Relaxed surfaces of GaSnIr (F-43m)

Miller indices refer to the conventional cell with roughly a = 6.1 Å. A slab's termination, or an adsorbate's site, needn't be the most stable one. Unless it was free, the lattice is the bulk crystal's, which may come from another functional.

A (111) slab (2 Ga, 2 Ir and 2 Sn atoms), relaxed in RPBE with the first 3 atoms held:
6
Lattice="4.4209 0 0 -2.2105 3.8286 0 0 0 19.7345" pbc="T T F"
Sn 0 2.552 5.831
Ir 2.21 1.276 6.812
Ga 0 0 7.715
Sn 2.21 1.276 9.463
Ir 0 0 10.373
Ga 0 2.552 11.101

A (111) slab with C added as an adsorbate (1 C, 6 Ga, 6 Ir and 6 Sn atoms), relaxed in RPBE with the first 9 atoms held:
19
Lattice="0 7.6573 0 -6.6314 3.8286 0 0 0 19.7345" pbc="T T F"
Ga -4.421 2.552 6.087
Ga 0 2.552 6.087
Ga -2.21 6.381 6.087
Ir 0 0 6.812
Ir -2.21 3.829 6.812
Ir -4.421 7.657 6.812
Sn -2.21 1.276 7.715
Sn -4.421 5.105 7.715
Sn 0 5.105 7.715
Ga 0 7.517 9.342
Ga -2.201 3.971 9.488
Ga -4.431 7.8 9.488
Ir 0 5.206 10.367
Ir -1.901 1.509 10.457
Ir -4.731 5.338 10.457
C 0 1.55 10.623
Sn -4.341 2.667 11.28
Sn -2.29 6.495 11.28
Sn 0 3.22 12.252

A (111) slab with C added as an adsorbate (1 C, 6 Ga, 6 Ir and 6 Sn atoms), relaxed in RPBE with the first 9 atoms held:
19
Lattice="0 7.6573 0 -6.6314 3.8286 0 0 0 19.7345" pbc="T T F"
Sn -4.421 2.552 5.831
Sn 0 2.552 5.831
Sn -2.21 6.381 5.831
Ir -2.21 1.276 6.812
Ir -4.421 5.105 6.812
Ir 0 5.105 6.812
Ga 0 0 7.715
Ga -2.21 3.829 7.715
Ga -4.421 7.657 7.715
Sn 0 5.172 9.438
Sn -2.109 1.283 9.489
Sn -4.522 5.111 9.489
Ir -2.248 3.859 10.358
Ir -4.383 7.688 10.358
Ir 0 -0.001 10.776
Ga -4.346 2.513 11.142
Ga -2.286 6.342 11.142
Ga 0 3.089 11.475
C 0 1.151 12.13

A (111) slab with C added as an adsorbate (1 C, 6 Ga, 6 Ir and 6 Sn atoms), relaxed in RPBE with the first 9 atoms held:
19
Lattice="0 7.6573 0 -6.6314 3.8286 0 0 0 19.7345" pbc="T T F"
Sn -4.421 2.552 5.831
Sn 0 2.552 5.831
Sn -2.21 6.381 5.831
Ir -2.21 1.276 6.812
Ir -4.421 5.105 6.812
Ir 0 5.105 6.812
Ga 0 0 7.715
Ga -2.21 3.829 7.715
Ga -4.421 7.657 7.715
Sn -4.506 5.055 9.495
Sn 0 5.201 9.495
Sn -2.126 8.884 9.495
Ir -2.21 3.828 10.331
Ir -4.421 7.656 10.331
Ir 0 7.655 11.039
Ga -4.298 2.481 11.177
Ga 0 2.691 11.177
Ga -2.333 6.31 11.177
C 0 7.648 12.784

A (111) slab (6 Ga, 6 Ir and 6 Sn atoms), relaxed in RPBE with the first 9 atoms held:
18
Lattice="0 7.6573 0 -6.6314 3.8286 0 0 0 19.7345" pbc="T T F"
Ga -4.421 2.552 6.087
Ga 0 2.552 6.087
Ga -2.21 6.381 6.087
Ir 0 0 6.812
Ir -2.21 3.829 6.812
Ir -4.421 7.657 6.812
Sn -2.21 1.276 7.715
Sn -4.421 5.105 7.715
Sn 0 5.105 7.715
Ga 0 0.003 9.478
Ga -2.209 3.828 9.48
Ga -4.422 7.657 9.48
Ir -2.21 1.278 10.355
Ir -4.421 5.107 10.355
Ir 0 5.104 10.356
Sn -4.421 2.554 11.373
Sn 0 2.552 11.377
Sn -2.21 6.382 11.373

A (111) slab with CH3 added as an adsorbate (1 C, 6 Ga, 3 H, 6 Ir and 6 Sn atoms), relaxed in RPBE with the first 9 atoms held:
22
Lattice="0 7.6573 0 -6.6314 3.8286 0 0 0 19.7345" pbc="T T F"
Sn -4.421 2.552 5.831
Sn 0 2.552 5.831
Sn -2.21 6.381 5.831
Ir -2.21 1.276 6.812
Ir -4.421 5.105 6.812
Ir 0 5.105 6.812
Ga 0 0 7.715
Ga -2.21 3.829 7.715
Ga -4.421 7.657 7.715
Sn -2.169 1.3 9.471
Sn -4.463 5.129 9.471
Sn 0 5.057 9.471
Ir -2.233 3.842 10.308
Ir 0 7.631 10.308
Ir -4.398 7.67 10.308
Ga -4.421 2.552 11.082
Ga -2.21 6.381 11.083
Ga 0 2.552 11.337
C 0 2.552 13.357
H -0.911 2.057 13.719
H -5.747 5.84 13.719
H -6.605 7.417 13.719

A (111) slab with CH3 added as an adsorbate (1 C, 6 Ga, 3 H, 6 Ir and 6 Sn atoms), relaxed in RPBE with the first 9 atoms held:
22
Lattice="0 7.6573 0 -6.6314 3.8286 0 0 0 19.7345" pbc="T T F"
Ga -4.421 2.552 6.087
Ga 0 2.552 6.087
Ga -2.21 6.381 6.087
Ir 0 0 6.812
Ir -2.21 3.829 6.812
Ir -4.421 7.657 6.812
Sn -2.21 1.276 7.715
Sn -4.421 5.105 7.715
Sn 0 5.105 7.715
Ga -2.221 3.834 9.506
Ga -0.002 7.647 9.505
Ga -4.414 7.662 9.505
Ir -2.184 1.292 10.34
Ir -4.452 5.122 10.341
Ir -0.001 5.072 10.341
Sn -4.423 2.553 11.348
Sn -2.212 6.381 11.348
Sn -0.003 2.553 11.466
C -0.028 2.555 13.684
H -0.038 1.516 14.035
H -0.93 3.079 14.021
H -5.762 6.899 14.046

A (111) slab with CH3 added as an adsorbate (1 C, 6 Ga, 3 H, 6 Ir and 6 Sn atoms), relaxed in RPBE with the first 9 atoms held:
22
Lattice="0 7.6573 0 -6.6314 3.8286 0 0 0 19.7345" pbc="T T F"
Sn -4.421 2.552 5.831
Sn 0 2.552 5.831
Sn -2.21 6.381 5.831
Ir -2.21 1.276 6.812
Ir -4.421 5.105 6.812
Ir 0 5.105 6.812
Ga 0 0 7.715
Ga -2.21 3.829 7.715
Ga -4.421 7.657 7.715
Sn -2.111 1.219 9.477
Sn -4.519 5.048 9.478
Sn 0 5.219 9.477
Ir -2.21 3.829 10.31
Ir -4.421 7.657 10.31
Ir 0 0 10.896
Ga -4.338 2.505 11.136
Ga 0 2.648 11.136
Ga -2.293 6.334 11.136
C -6.628 3.831 13.057
H -5.738 4.344 13.448
H -0.885 0.516 13.45
H -6.627 10.462 13.45
